Relaxed structures: Fm-3m LiCl(100) on Ia-3 Y2O3(110)

12 cells of LiCl(100) on 2 of Y2O3(110), with [011] along [001]; the film is strained by +4.1% and −1.8% in the plane and −0.6% along its normal. The learned potential PET-MAD placed the film on the substrate, for up to three pairs of terminations. DFT then relaxed up to 6 Å on each side of the interface, with the rest of the substrate held and the rest of the film rigid, and the same atoms of each slab alone.

The interface (96 Cl, 96 Li, 120 O and 80 Y atoms), relaxed in r2SCAN+rVV10:
392
Lattice="6.1113 8.6428 0 -12.2227 8.6428 0 0 0 51.2" pbc="T T F"
O 0.858 4.26 6.885
O -8.394 10.981 6.949
O 0.773 10.981 6.949
O -2.197 12.902 6.885
O -2.515 5.924 7.104
O -6.718 6.985 7.146
O 2.449 6.985 7.146
Y -7.908 8.86 7.074
Y 1.259 8.86 7.074
O -5.571 14.566 7.104
Y 1.542 2.227 7.253
Y -4.557 6.529 7.281
Y 4.61 6.529 7.281
Y -1.514 10.87 7.253
Y -1.24 4.171 7.428
Y -4.295 12.814 7.428
O -0.659 1.963 7.456
O -9.955 8.663 7.493
O -0.788 8.663 7.493
O -3.715 10.606 7.456
Y -7.443 5.346 8.595
Y 1.724 5.346 8.595
O -3.915 7.834 8.829
O 5.252 7.834 8.829
O -5.128 5.229 8.872
Y -1.715 7.266 8.905
O -6.97 9.462 8.894
O 2.197 9.462 8.894
O -8.183 13.872 8.872
Y -4.771 15.909 8.905
Y -7.813 11.641 8.984
Y 1.353 11.641 8.984
O -2.564 3.384 9.126
O -0.466 5.402 9.128
O -5.62 12.027 9.126
O -3.521 14.044 9.128
Y -1.69 1.26 9.232
O 2.087 3.109 9.171
Y -4.746 9.903 9.232
O -0.969 11.751 9.171
O -9.899 8.544 10.541
O -0.732 8.544 10.541
O -7.11 6.441 10.616
O 2.057 6.441 10.616
Y -4.788 6.633 10.662
Y 4.379 6.633 10.662
O -0.462 2.312 10.808
O -3.517 10.955 10.808
Y -1.515 4.332 10.88
O -2.58 6.342 10.943
Y -7.643 8.645 10.894
Y 1.524 8.645 10.894
Y -4.57 12.975 10.88
O -5.636 14.985 10.943
Y -10.487 10.668 11.111
Y -1.32 10.668 11.111
O -8.169 10.855 11.112
O 0.998 10.855 11.112
O -5.371 8.72 11.204
O 3.796 8.72 11.204
Y -10.496 7.422 12.501
Y -1.329 7.422 12.501
O -2.583 3.242 12.581
O -5.117 5.587 12.589
O -5.638 11.884 12.581
O -8.173 14.229 12.589
Y -1.329 1.361 12.744
O -0.473 5.26 12.662
Y -7.441 5.683 12.744
Y 1.726 5.683 12.744
Y -4.385 10.004 12.744
O -3.529 13.903 12.662
O 2.061 3.468 12.827
O -0.994 12.111 12.827
O -8.306 7.841 12.9
O 0.861 7.841 12.9
O -11.361 9.449 12.908
O -2.194 9.449 12.908
Y -4.782 3.381 12.988
Y -7.838 12.024 12.988
O -5.25 8.638 14.296
O 3.917 8.638 14.296
Y -1.726 4.462 14.372
O -2.329 6.713 14.378
Y -4.782 13.105 14.372
O -5.385 15.356 14.378
O -8.44 10.482 14.534
O 0.727 10.482 14.534
Y 1.528 2.161 14.616
Y -4.583 6.482 14.616
Y 4.583 6.482 14.616
Y -1.528 10.803 14.616
O -0.727 2.482 14.697
O -3.782 11.125 14.697
O -3.917 4.326 14.935
O -6.838 6.251 14.854
O 2.329 6.251 14.854
Y -7.441 8.502 14.859
Y 1.726 8.502 14.859
O -6.973 12.969 14.935
Y -1.329 0.94 16.244
Y -4.385 9.583 16.244
O 2.194 3.515 16.323
O -0.862 5.123 16.332
O -0.862 12.158 16.323
O -3.917 13.766 16.332
O -11.228 9.496 16.404
O -2.061 9.496 16.404
Y -1.726 7.282 16.487
Y -7.838 11.603 16.487
Y 1.329 11.603 16.487
Y -4.782 15.924 16.487
O -4.05 7.377 16.642
O 5.117 7.377 16.642
O -8.694 7.704 16.569
O 0.473 7.704 16.569
Y -7.838 5.542 16.73
Y 1.329 5.542 16.73
O -6.584 9.722 16.651
O 2.583 9.722 16.651
O -3.782 4.231 18.039
O -6.838 12.874 18.039
O -0.994 2.119 18.12
Y 1.329 2.301 18.115
O -4.05 10.761 18.12
Y -1.726 10.944 18.115
O -6.584 6.624 18.277
O 2.583 6.624 18.277
Y -1.528 4.321 18.358
Y -7.639 8.643 18.358
Y 1.528 8.643 18.358
O -8.694 10.661 18.439
O 0.473 10.661 18.439
Y -4.583 12.964 18.358
Y -4.385 6.342 18.601
O -2.061 6.524 18.596
Y -7.441 14.984 18.601
O -5.117 15.167 18.596
O 0.727 4.412 18.677
O -2.329 13.055 18.677
Y -4.385 3.104 19.967
Y -7.428 11.745 19.985
O -8.702 7.558 20.069
O 0.468 7.562 20.058
O 2.585 9.574 20.14
O -11.227 9.871 20.06
O -2.057 9.938 20.094
Y -1.337 1.347 20.21
Y -7.439 5.675 20.222
Y 1.725 5.686 20.234
O -6.576 9.581 20.162
Y -4.375 10.037 20.238
O -4.039 7.826 20.272
O 5.111 7.777 20.314
O -2.19 3.521 20.38
O -5.243 5.143 20.384
Y -1.725 7.74 20.43
O -5.235 12.188 20.426
O -8.313 13.769 20.395
Y -4.795 16.325 20.46
O 0.897 4.287 21.808
O -8.455 10.994 21.824
O 0.705 11.046 21.796
O -2.19 12.959 21.816
Y -7.842 8.76 21.867
Y 1.338 8.791 21.875
O -2.323 6.206 21.99
Y -4.591 6.535 22.086
Y 4.531 6.479 22.124
O -6.832 6.815 22.144
Y -10.71 10.768 22.108
O -5.411 14.796 22.052
O 2.287 6.79 22.204
Y -1.508 10.82 22.161
O -0.733 1.877 22.318
Y -1.318 4.202 22.323
O -10.039 8.612 22.45
O -0.859 8.655 22.441
O -3.793 10.561 22.388
Y -4.392 12.826 22.469
Y -7.381 5.238 23.667
Y 1.692 5.157 23.735
O 2.252 9.583 23.696
O -5.099 5.223 23.754
Y -1.728 7.286 23.844
O -3.866 7.855 23.835
Y 1.424 11.704 23.829
O -8.267 13.759 23.787
O 5.269 7.793 23.886
O -7.002 9.396 23.872
Y -7.898 11.598 23.876
Y -4.802 15.909 23.886
O -2.455 3.369 23.976
O -0.478 5.529 24.046
O -5.684 11.917 24.049
O 2.061 2.97 24.085
Y -4.889 9.815 24.136
Y 4.293 9.817 24.091
O -0.849 11.747 24.091
O -3.45 14.217 24.113
Li 4.501 6.392 25.026
Li -4.644 6.498 25.123
Li -1.464 4.332 25.297
Li -7.538 8.814 25.697
Li 1.738 2.529 25.893
Li -0.937 11.515 25.931
Li -5.679 12.229 25.937
Cl -0.493 8.935 25.965
Li -3.394 14.015 26.024
Cl -10.039 8.623 26.12
Cl -3.335 11.422 26.248
Cl -7.229 6.009 26.31
Cl -0.696 1.965 26.433
Cl 3.277 7.826 26.43
Cl -5.857 14.488 26.378
Cl -2.485 6.32 26.459
Cl 1.478 11.856 26.542
Cl 1.281 4.873 26.563
Cl -5.203 8.675 26.626
Cl -7.842 11.228 26.564
Li 1.837 9.587 26.814
Li -0.099 6.68 26.872
Li 5.763 8.236 26.865
Li -2.848 8.867 26.9
Cl -3.591 14.329 29.03
Li -4.197 3.86 29.052
Cl -1.588 4.218 29.148
Li 1.149 4.545 29.084
Li -7.175 6.034 29.05
Cl 0.404 7.167 29.086
Li 3.109 7.421 29.084
Cl -7.696 8.559 29.14
Cl -2.595 9.167 29.142
Cl 2.44 9.927 29.134
Cl -10.662 10.75 29.119
Li -8.132 11.129 29.107
Cl -0.696 12.059 29.108
Li -0.961 1.874 29.169
Cl -4.696 6.308 29.192
Li -10.09 8.254 29.207
Li -5.288 8.896 29.157
Cl -5.596 11.461 29.151
Li -3.172 11.855 29.193
Cl -8.605 13.666 29.182
Li -6.122 13.94 29.178
Cl -6.577 16.584 29.151
Li -2.279 6.556 29.265
Li -0.139 9.661 29.336
Cl -1.065 1.706 31.66
Cl -4.121 3.866 31.66
Li -1.575 4.226 31.66
Cl 0.972 4.586 31.66
Cl -7.177 6.027 31.66
Li -4.63 6.387 31.66
Cl -2.084 6.747 31.66
Li 0.462 7.107 31.66
Cl 3.009 7.467 31.66
Cl -10.232 8.188 31.66
Li -7.686 8.548 31.66
Cl -5.14 8.908 31.66
Li -2.593 9.268 31.66
Cl -0.047 9.628 31.66
Li 2.499 9.988 31.66
Li -10.742 10.708 31.66
Cl -8.195 11.068 31.66
Li -5.649 11.429 31.66
Cl -3.103 11.789 31.66
Li -0.556 12.149 31.66
Li -8.705 13.589 31.66
Cl -6.158 13.949 31.66
Li -3.612 14.309 31.66
Li -6.667 16.47 31.66
Li -1.065 1.706 34.185
Li -4.121 3.866 34.185
Cl -1.575 4.226 34.185
Li 0.972 4.586 34.185
Li -7.177 6.027 34.185
Cl -4.63 6.387 34.185
Li -2.084 6.747 34.185
Cl 0.462 7.107 34.185
Li 3.009 7.467 34.185
Li -10.232 8.188 34.185
Cl -7.686 8.548 34.185
Li -5.14 8.908 34.185
Cl -2.593 9.268 34.185
Li -0.047 9.628 34.185
Cl 2.499 9.988 34.185
Cl -10.742 10.708 34.185
Li -8.195 11.068 34.185
Cl -5.649 11.429 34.185
Li -3.103 11.789 34.185
Cl -0.556 12.149 34.185
Cl -8.705 13.589 34.185
Li -6.158 13.949 34.185
Cl -3.612 14.309 34.185
Cl -6.667 16.47 34.185
Cl -1.065 1.706 36.709
Cl -4.121 3.866 36.709
Li -1.575 4.226 36.709
Cl 0.972 4.586 36.709
Cl -7.177 6.027 36.709
Li -4.63 6.387 36.709
Cl -2.084 6.747 36.709
Li 0.462 7.107 36.709
Cl 3.009 7.467 36.709
Cl -10.232 8.188 36.709
Li -7.686 8.548 36.709
Cl -5.14 8.908 36.709
Li -2.593 9.268 36.709
Cl -0.047 9.628 36.709
Li 2.499 9.988 36.709
Li -10.742 10.708 36.709
Cl -8.195 11.068 36.709
Li -5.649 11.429 36.709
Cl -3.103 11.789 36.709
Li -0.556 12.149 36.709
Li -8.705 13.589 36.709
Cl -6.158 13.949 36.709
Li -3.612 14.309 36.709
Li -6.667 16.47 36.709
Li -1.065 1.706 39.234
Li -4.121 3.866 39.234
Cl -1.575 4.226 39.234
Li 0.972 4.586 39.234
Li -7.177 6.027 39.234
Cl -4.63 6.387 39.234
Li -2.084 6.747 39.234
Cl 0.462 7.107 39.234
Li 3.009 7.467 39.234
Li -10.232 8.188 39.234
Cl -7.686 8.548 39.234
Li -5.14 8.908 39.234
Cl -2.593 9.268 39.234
Li -0.047 9.628 39.234
Cl 2.499 9.988 39.234
Cl -10.742 10.708 39.234
Li -8.195 11.068 39.234
Cl -5.649 11.429 39.234
Li -3.103 11.789 39.234
Cl -0.556 12.149 39.234
Cl -8.705 13.589 39.234
Li -6.158 13.949 39.234
Cl -3.612 14.309 39.234
Cl -6.667 16.47 39.234
Cl -1.066 1.705 41.731
Cl -4.122 3.866 41.731
Cl 0.971 4.586 41.731
Cl -7.177 6.026 41.731
Cl -2.084 6.747 41.731
Cl 3.009 7.467 41.731
Cl -10.233 8.187 41.731
Cl -5.14 8.907 41.731
Cl -0.047 9.627 41.731
Cl -8.196 11.068 41.731
Cl -3.103 11.788 41.731
Cl -6.159 13.949 41.731
Li -1.564 4.234 41.797
Li -4.619 6.395 41.797
Li 0.473 7.115 41.797
Li -7.675 8.556 41.797
Li -2.582 9.276 41.797
Li 2.51 9.996 41.797
Li -10.731 10.716 41.797
Li -5.638 11.436 41.797
Li -0.545 12.157 41.797
Li -8.694 13.597 41.797
Li -3.601 14.317 41.797
Li -6.657 16.478 41.797
Li -1.063 1.71 44.145
Li -4.119 3.871 44.145
Li 0.974 4.591 44.145
Li -7.175 6.032 44.145
Li -2.082 6.752 44.145
Li 3.011 7.472 44.145
Li -10.23 8.192 44.145
Li -5.138 8.912 44.145
Li -0.045 9.633 44.145
Li -8.193 11.073 44.145
Li -3.101 11.793 44.145
Li -6.156 13.954 44.145
Cl -1.573 4.226 44.317
Cl -4.628 6.387 44.317
Cl 0.465 7.107 44.317
Cl -7.684 8.548 44.317
Cl -2.591 9.268 44.317
Cl 2.502 9.988 44.317
Cl -10.74 10.709 44.317
Cl -5.647 11.429 44.317
Cl -0.554 12.149 44.317
Cl -8.703 13.589 44.317
Cl -3.61 14.31 44.317
Cl -6.665 16.47 44.317

The strained slab of Fm-3m LiCl(100) alone (96 Cl and 96 Li atoms), relaxed in r2SCAN+rVV10:
192
Lattice="6.1113 8.6428 0 -12.2227 8.6428 0 0 0 32" pbc="T T F"
Cl -1.05 1.722 7.133
Cl -4.107 3.883 7.132
Cl 0.992 4.597 7.13
Cl -7.162 6.047 7.131
Cl -2.063 6.762 7.132
Cl 3.02 7.487 7.131
Cl -10.218 8.206 7.134
Cl -5.119 8.925 7.129
Cl -0.037 9.646 7.135
Cl -8.177 11.082 7.132
Cl -3.09 11.809 7.131
Cl -6.146 13.969 7.13
Li -1.552 4.243 7.312
Li 3.519 4.976 7.309
Li -4.618 6.409 7.31
Li 0.443 7.16 7.308
Li -7.67 8.575 7.311
Li -2.602 9.304 7.311
Li 2.517 10.014 7.312
Li -10.73 10.732 7.311
Li -5.645 11.47 7.312
Li -0.545 12.174 7.31
Li -3.602 14.339 7.312
Li -6.66 16.496 7.307
Li -1.053 1.726 9.646
Li -4.107 3.888 9.64
Li 0.985 4.606 9.639
Li -7.166 6.048 9.642
Li -2.07 6.767 9.643
Li 3.021 7.488 9.638
Li -10.223 8.208 9.642
Li -5.124 8.93 9.643
Li -0.035 9.648 9.644
Li -8.181 11.085 9.642
Li -3.088 11.811 9.643
Li -6.149 13.971 9.643
Cl -1.557 4.244 9.717
Cl -4.614 6.403 9.716
Cl 0.477 7.124 9.717
Cl -7.67 8.565 9.715
Cl -2.578 9.287 9.716
Cl 2.513 10.006 9.717
Cl -10.725 10.724 9.716
Cl -5.632 11.448 9.716
Cl -0.541 12.168 9.716
Cl -8.688 13.606 9.713
Cl -3.596 14.328 9.715
Cl -6.653 16.488 9.717
Cl -1.051 1.724 12.213
Cl -4.106 3.884 12.213
Li -1.56 4.244 12.213
Cl 0.986 4.604 12.213
Cl -7.162 6.045 12.213
Li -4.616 6.405 12.213
Cl -2.069 6.765 12.213
Li 0.477 7.125 12.213
Cl 3.023 7.485 12.213
Cl -10.218 8.206 12.213
Li -7.671 8.566 12.213
Cl -5.125 8.926 12.213
Li -2.579 9.286 12.213
Cl -0.032 9.646 12.213
Li 2.514 10.006 12.213
Li -10.727 10.726 12.213
Cl -8.181 11.086 12.213
Li -5.634 11.447 12.213
Cl -3.088 11.807 12.213
Li -0.541 12.167 12.213
Li -8.69 13.607 12.213
Cl -6.144 13.967 12.213
Li -3.597 14.328 12.213
Li -6.653 16.488 12.213
Li -1.051 1.724 14.738
Li -4.106 3.884 14.738
Cl -1.56 4.244 14.738
Li 0.986 4.604 14.738
Li -7.162 6.045 14.738
Cl -4.616 6.405 14.738
Li -2.069 6.765 14.738
Cl 0.477 7.125 14.738
Li 3.023 7.485 14.738
Li -10.218 8.206 14.738
Cl -7.671 8.566 14.738
Li -5.125 8.926 14.738
Cl -2.579 9.286 14.738
Li -0.032 9.646 14.738
Cl 2.514 10.006 14.738
Cl -10.727 10.726 14.738
Li -8.181 11.086 14.738
Cl -5.634 11.447 14.738
Li -3.088 11.807 14.738
Cl -0.541 12.167 14.738
Cl -8.69 13.607 14.738
Li -6.144 13.967 14.738
Cl -3.597 14.328 14.738
Cl -6.653 16.488 14.738
Cl -1.051 1.724 17.263
Cl -4.106 3.884 17.263
Li -1.56 4.244 17.263
Cl 0.986 4.604 17.263
Cl -7.162 6.045 17.263
Li -4.616 6.405 17.263
Cl -2.069 6.765 17.263
Li 0.477 7.125 17.263
Cl 3.023 7.485 17.263
Cl -10.218 8.206 17.263
Li -7.671 8.566 17.263
Cl -5.125 8.926 17.263
Li -2.579 9.286 17.263
Cl -0.032 9.646 17.263
Li 2.514 10.006 17.263
Li -10.727 10.726 17.263
Cl -8.181 11.086 17.263
Li -5.634 11.447 17.263
Cl -3.088 11.807 17.263
Li -0.541 12.167 17.263
Li -8.69 13.607 17.263
Cl -6.144 13.967 17.263
Li -3.597 14.328 17.263
Li -6.653 16.488 17.263
Li -1.051 1.724 19.788
Li -4.106 3.884 19.788
Cl -1.56 4.244 19.788
Li 0.986 4.604 19.788
Li -7.162 6.045 19.788
Cl -4.616 6.405 19.788
Li -2.069 6.765 19.788
Cl 0.477 7.125 19.788
Li 3.023 7.485 19.788
Li -10.218 8.206 19.788
Cl -7.671 8.566 19.788
Li -5.125 8.926 19.788
Cl -2.579 9.286 19.788
Li -0.032 9.646 19.788
Cl 2.514 10.006 19.788
Cl -10.727 10.726 19.788
Li -8.181 11.086 19.788
Cl -5.634 11.447 19.788
Li -3.088 11.807 19.788
Cl -0.541 12.167 19.788
Cl -8.69 13.607 19.788
Li -6.144 13.967 19.788
Cl -3.597 14.328 19.788
Cl -6.653 16.488 19.788
Cl -1.051 1.723 22.284
Cl -4.107 3.884 22.284
Cl 0.986 4.604 22.284
Cl -7.162 6.045 22.284
Cl -2.07 6.765 22.284
Cl 3.023 7.485 22.284
Cl -10.218 8.205 22.284
Cl -5.125 8.925 22.284
Cl -0.033 9.646 22.284
Cl -8.181 11.086 22.284
Cl -3.088 11.806 22.284
Cl -6.144 13.967 22.284
Li -1.549 4.252 22.35
Li -4.605 6.413 22.35
Li 0.488 7.133 22.35
Li -7.66 8.574 22.35
Li -2.568 9.294 22.35
Li 2.525 10.014 22.35
Li -10.716 10.734 22.35
Li -5.623 11.454 22.35
Li -0.531 12.175 22.35
Li -8.679 13.615 22.35
Li -3.586 14.335 22.35
Li -6.642 16.496 22.35
Li -1.049 1.728 24.698
Li -4.104 3.889 24.698
Li 0.988 4.609 24.698
Li -7.16 6.05 24.698
Li -2.067 6.77 24.698
Li 3.026 7.49 24.698
Li -10.216 8.21 24.698
Li -5.123 8.931 24.698
Li -0.03 9.651 24.698
Li -8.179 11.091 24.698
Li -3.086 11.812 24.698
Li -6.142 13.972 24.698
Cl -1.558 4.245 24.871
Cl -4.614 6.405 24.871
Cl 0.479 7.125 24.871
Cl -7.669 8.566 24.871
Cl -2.577 9.286 24.871
Cl 2.516 10.006 24.871
Cl -10.725 10.727 24.871
Cl -5.632 11.447 24.871
Cl -0.539 12.167 24.871
Cl -8.688 13.607 24.871
Cl -3.595 14.328 24.871
Cl -6.651 16.488 24.871
